Relaxed crystal structures

Be2InSi2N5 (P63mc), relaxed in r2SCAN:
{"group": "P6_3mc", "cell": {"a": 2.983, "c": 24.897}, "sites": [["Be", "2b", "1/3", "2/3", 0], ["Be", "2b", "1/3", "2/3", 0.1861], ["In", "2a", 0, 0, 0.2835], ["Si", "2a", 0, 0, 0.0857], ["Si", "2b", "1/3", "2/3", 0.3993], ["N", "2a", 0, 0, 0.0177], ["N", "2a", 0, 0, 0.2015], ["N", "2b", "1/3", "2/3", 0.1098], ["N", "2b", "1/3", "2/3", 0.3325], ["N", "2b", "1/3", "2/3", 0.9232]]}

Be2InSi2N5 (P21), relaxed in r2SCAN:
{"group": "P2_1", "cell": {"a": 5.299, "b": 4.835, "c": 7.881, "beta": 109.44}, "sites": [["In", "2a", 0.7379, 0, 0.7882], ["Be", "2a", 0.9164, 0.0007, 0.2081], ["Si", "2a", 0.1407, -0.0081, 0.5862], ["Si", "2a", 0.3373, 0.0038, -0.0004], ["Be", "2a", 0.5262, 0.0077, 0.3992], ["N", "2a", 0.7569, 0.4403, 0.815], ["N", "2a", 0.8762, 0.3681, 0.2052], ["N", "2a", 0.1323, 0.3592, 0.5902], ["N", "2a", 0.3468, 0.3634, 0.9717], ["N", "2a", 0.5718, 0.3603, 0.4358]]}

Be2InSi2N5 (P21), relaxed in r2SCAN:
{"group": "P2_1", "cell": {"a": 5.151, "b": 4.85, "c": 8.277, "beta": 110.6}, "sites": [["In", "2a", 0.7535, 0, 0.8183], ["Si", "2a", 0.9061, 0.017, 0.2187], ["Be", "2a", 0.1346, 0.0057, 0.5935], ["Be", "2a", 0.3533, 0.024, -0.0338], ["Si", "2a", 0.5288, 0.0105, 0.4042], ["N", "2a", 0.7576, 0.44, 0.7812], ["N", "2a", 0.8728, 0.3736, 0.2122], ["N", "2a", 0.1535, 0.3845, 0.5977], ["N", "2a", 0.3348, 0.372, 0.9629], ["N", "2a", 0.554, 0.3709, 0.4263]]}

Be2InSi2N5 (P21), relaxed in r2SCAN:
{"group": "P2_1", "cell": {"a": 5.007, "b": 4.705, "c": 33.615, "beta": 90.6}, "sites": [["Si", "2a", 0.0864, -0.0007, 0.0213], ["Be", "2a", 0.4186, 0.4991, 0.0213], ["N", "2a", 0.0808, 0.3725, 0.0208], ["N", "2a", 0.4155, 0.8792, 0.0218], ["Si", "2a", 0.5894, -0.0007, 0.0638], ["Be", "2a", 0.9217, 0.4991, 0.0638], ["N", "2a", 0.5839, 0.3724, 0.0644], ["N", "2a", 0.9184, 0.8792, 0.0633], ["Be", "2a", 0.0904, -0.0008, 0.1065], ["Si", "2a", 0.4226, 0.4992, 0.1065], ["N", "2a", 0.0936, 0.3793, 0.107], ["N", "2a", 0.4281, 0.8724, 0.1059], ["Be", "2a", 0.5935, -0.0009, 0.1488], ["Si", "2a", 0.9258, 0.4993, 0.1491], ["N", "2a", 0.5968, 0.379, 0.1485], ["N", "2a", 0.931, 0.8726, 0.1496], ["Si", "2a", 0.0976, -0.0004, 0.1918], ["Be", "2a", 0.4306, 0.4984, 0.1917], ["N", "2a", 0.0935, 0.3725, 0.1911], ["N", "2a", 0.4265, 0.8785, 0.192], ["Si", "2a", 0.6017, -0.0008, 0.2334], ["Be", "2a", 0.9368, 0.4993, 0.2345], ["N", "2a", 0.5975, 0.3724, 0.2348], ["N", "2a", 0.9305, 0.8797, 0.2339], ["Be", "2a", 0.1051, 0.0032, 0.2788], ["Si", "2a", 0.4375, 0.4978, 0.2774], ["N", "2a", 0.1107, 0.38, 0.2771], ["N", "2a", 0.4404, 0.8722, 0.2763], ["Be", "2a", 0.6467, 0.0195, 0.3099], ["Si", "2a", 0.9487, 0.5, 0.3202], ["N", "2a", 0.6208, 0.3663, 0.318], ["N", "2a", 0.9255, 0.8659, 0.3199], ["N", "2a", 0.0971, 0.3952, 0.3623], ["In", "2a", 1.0042, 0.9844, 0.3829], ["In", "2a", 0.4788, 0.4642, 0.3841], ["N", "2a", 0.7322, 0.2245, 0.4226], ["N", "2a", 0.2635, 0.7593, 0.4235], ["In", "2a", 0.9965, 0.4932, 0.4588], ["In", "2a", 0.4974, 0.9967, 0.4641], ["N", "2a", 0.2361, 0.2457, 0.5003]]}

Be2InSi2N5 (P21), relaxed in r2SCAN:
{"group": "P2_1", "cell": {"a": 5.162, "b": 4.835, "c": 8.07, "beta": 108.88}, "sites": [["Si", "2a", 0.1267, -0.0131, 0.0877], ["Be", "2a", 0.4662, 0.486, 0.0931], ["N", "2a", 0.1313, 0.3547, 0.0964], ["N", "2a", 0.4541, 0.8639, 0.1052], ["Si", "2a", 0.7238, 0, 0.2785], ["Be", "2a", 0.0412, 0.4913, 0.2807], ["N", "2a", 0.7274, 0.3548, 0.2595], ["N", "2a", 0.0271, 0.8578, 0.2608], ["In", "2a", 0.3144, 0.9829, 0.5045], ["N", "2a", 0.2773, 0.4264, 0.5076]]}

Be2InSi2N5 (P21), relaxed in r2SCAN:
{"group": "P2_1", "cell": {"a": 4.998, "b": 4.699, "c": 31.807, "beta": 90.09}, "sites": [["Si", "2a", 0.0852, -0.0018, 0.0225], ["Be", "2a", 0.4173, 0.4981, 0.0226], ["N", "2a", 0.0794, 0.3716, 0.022], ["N", "2a", 0.4144, 0.8781, 0.0231], ["Si", "2a", 0.5856, -0.0018, 0.0675], ["Be", "2a", 0.9177, 0.4981, 0.0675], ["N", "2a", 0.5799, 0.3716, 0.0681], ["N", "2a", 0.9149, 0.8781, 0.067], ["Be", "2a", 0.084, -0.002, 0.1126], ["Si", "2a", 0.4162, 0.4983, 0.1126], ["N", "2a", 0.087, 0.378, 0.1132], ["N", "2a", 0.4218, 0.8716, 0.1121], ["Be", "2a", 0.5844, -0.002, 0.1576], ["Si", "2a", 0.9166, 0.4984, 0.1577], ["N", "2a", 0.5874, 0.3781, 0.157], ["N", "2a", 0.9224, 0.8717, 0.158], ["Si", "2a", 0.0863, -0.002, 0.2026], ["Be", "2a", 0.4191, 0.4981, 0.2025], ["N", "2a", 0.0811, 0.3717, 0.2023], ["N", "2a", 0.4156, 0.8779, 0.2033], ["Si", "2a", 0.5868, -0.0025, 0.2479], ["Be", "2a", 0.9186, 0.4992, 0.2477], ["N", "2a", 0.5819, 0.3715, 0.2477], ["N", "2a", 0.9156, 0.8775, 0.2467], ["Be", "2a", 0.0843, -0.0021, 0.2932], ["Si", "2a", 0.4178, 0.5, 0.2919], ["N", "2a", 0.0938, 0.3745, 0.2948], ["N", "2a", 0.4202, 0.8709, 0.2926], ["Be", "2a", 0.5966, 0.0002, 0.3376], ["Si", "2a", 0.9185, 0.5087, 0.3376], ["N", "2a", 0.599, 0.3685, 0.3341], ["N", "2a", 0.9099, 0.87, 0.3342], ["N", "2a", 0.0213, 0.4368, 0.3907], ["N", "2a", 0.4817, 0.942, 0.3944], ["In", "2a", 0.0395, 0.968, 0.3951], ["In", "2a", 0.466, 0.4638, 0.3959], ["In", "2a", 0.5207, 0.9547, 0.4639], ["In", "2a", 0.9764, 0.4564, 0.4647], ["N", "2a", 0.5121, 0.4492, 0.4652], ["N", "2a", 0.9882, 0.951, 0.465]]}

Be2InSi2N5 (Pna21), relaxed in r2SCAN:
{"group": "Pna2_1", "cell": {"a": 5.182, "b": 15.211, "c": 4.86}, "sites": [["Be", "4a", 0.8339, -0.0065, -0.0195], ["Si", "4a", 0.3356, 0.0883, -0.0147], ["Si", "4a", 0.6644, 0.0982, 0.4868], ["In", "4a", 0.8358, 0.1966, 0.9915], ["Be", "4a", 0.1747, 0.1968, 0.5], ["N", "4a", 0.8346, 0.0044, 0.3642], ["N", "4a", 0.3457, 0.1002, 0.3484], ["N", "4a", 0.6477, 0.0809, 0.848], ["N", "4a", 0.8282, 0.1961, 0.4263], ["N", "4a", 0.2095, 0.181, 0.8439]]}

Be2InSi2N5 (Pc), relaxed in r2SCAN:
{"group": "Pc", "cell": {"a": 4.7, "b": 31.795, "c": 4.998, "beta": 90.06}, "sites": [["Si", "2a", 0, 0.0225, 0.584], ["Be", "2a", 0.4999, 0.0225, 0.9161], ["N", "2a", 0.3733, 0.0231, 0.5783], ["N", "2a", 0.8798, 0.022, 0.9132], ["Be", "2a", -0.0002, 0.0676, 0.0819], ["Si", "2a", 0.4999, 0.0676, 0.4141], ["N", "2a", 0.3798, 0.0681, 0.0848], ["N", "2a", 0.8733, 0.067, 0.4198], ["Be", "2a", -0.0002, 0.1125, 0.5818], ["Si", "2a", 0.4999, 0.1126, 0.9141], ["N", "2a", 0.3798, 0.1121, 0.5848], ["N", "2a", 0.8732, 0.1132, 0.9197], ["Si", "2a", -0.0001, 0.1577, 0.0841], ["Be", "2a", 0.5, 0.1578, 0.4162], ["N", "2a", 0.3732, 0.1571, 0.0783], ["N", "2a", 0.88, 0.1581, 0.4133], ["Si", "2a", -0.0002, 0.2026, 0.5836], ["Be", "2a", 0.4997, 0.2025, 0.9163], ["N", "2a", 0.3731, 0.2034, 0.5787], ["N", "2a", 0.8798, 0.2023, 0.9131], ["Be", "2a", 0.0003, 0.2479, 0.0825], ["Si", "2a", 0.4999, 0.248, 0.4148], ["N", "2a", 0.3803, 0.2479, 0.0848], ["N", "2a", 0.8728, 0.2468, 0.4185], ["Be", "2a", -0.0012, 0.293, 0.5803], ["Si", "2a", 0.5011, 0.292, 0.9127], ["N", "2a", 0.3774, 0.2927, 0.5869], ["N", "2a", 0.872, 0.2947, 0.9131], ["Si", "2a", -0.0008, 0.3376, 0.0939], ["Be", "2a", 0.5105, 0.3379, 0.416], ["N", "2a", 0.3683, 0.3342, 0.0917], ["N", "2a", 0.869, 0.3342, 0.4075], ["N", "2a", 0.4426, 0.3942, 0.5233], ["N", "2a", 0.9399, 0.3908, 0.9833], ["In", "2a", 0.9671, 0.3947, 0.5412], ["In", "2a", 0.4684, 0.3962, 0.9668], ["In", "2a", 0.9575, 0.4648, 0.0305], ["In", "2a", 0.4567, 0.4638, 0.4856], ["N", "2a", 0.4518, 0.4652, 0.0193], ["N", "2a", 0.9513, 0.4651, 0.4953]]}

Be2InSi2N5 (R-3m), relaxed in r2SCAN:
{"group": "R-3m", "cell": {"a": 2.995, "c": 36.386}, "sites": [["In", "3a", 0, 0, 0], ["N", "6c", 0, 0, 0.3691], ["Si", "6c", 0, 0, 0.4134], ["N", "6c", 0, 0, 0.0994], ["Be", "6c", 0, 0, 0.1464], ["N", "3b", 0, 0, 0.5]]}

Be2InSi2N5 (P21), relaxed in r2SCAN:
{"group": "P2_1", "cell": {"a": 5.169, "b": 4.831, "c": 15.227, "beta": 90.64}, "sites": [["Be", "2a", 0.0741, 0, 0.3557], ["Be", "2a", 0.0946, 0.9922, 0.1569], ["Be", "2a", 0.4048, 0.4929, 0.1584], ["Be", "2a", 0.4197, 0.5063, 0.5486], ["In", "2a", 0.0793, 0.003, 0.7518], ["In", "2a", 0.4286, 0.5099, 0.9386], ["Si", "2a", 0.0652, 0.003, 0.9482], ["Si", "2a", 0.0849, 0.001, 0.5432], ["Si", "2a", 0.4123, 0.5012, 0.3614], ["Si", "2a", 0.4385, 0.5033, 0.7377], ["N", "2a", 0.0277, 0.6414, 0.9499], ["N", "2a", 0.0817, 0.6341, 0.5484], ["N", "2a", 0.098, 0.6297, 0.3702], ["N", "2a", 0.1039, 0.5611, 0.7432], ["N", "2a", 0.1116, 0.6417, 0.1366], ["N", "2a", 0.3906, 0.1401, 0.1754], ["N", "2a", 0.3919, 0.0647, 0.9331], ["N", "2a", 0.406, 0.1225, 0.5483], ["N", "2a", 0.4149, 0.136, 0.358], ["N", "2a", 0.4753, 0.1395, 0.7368]]}
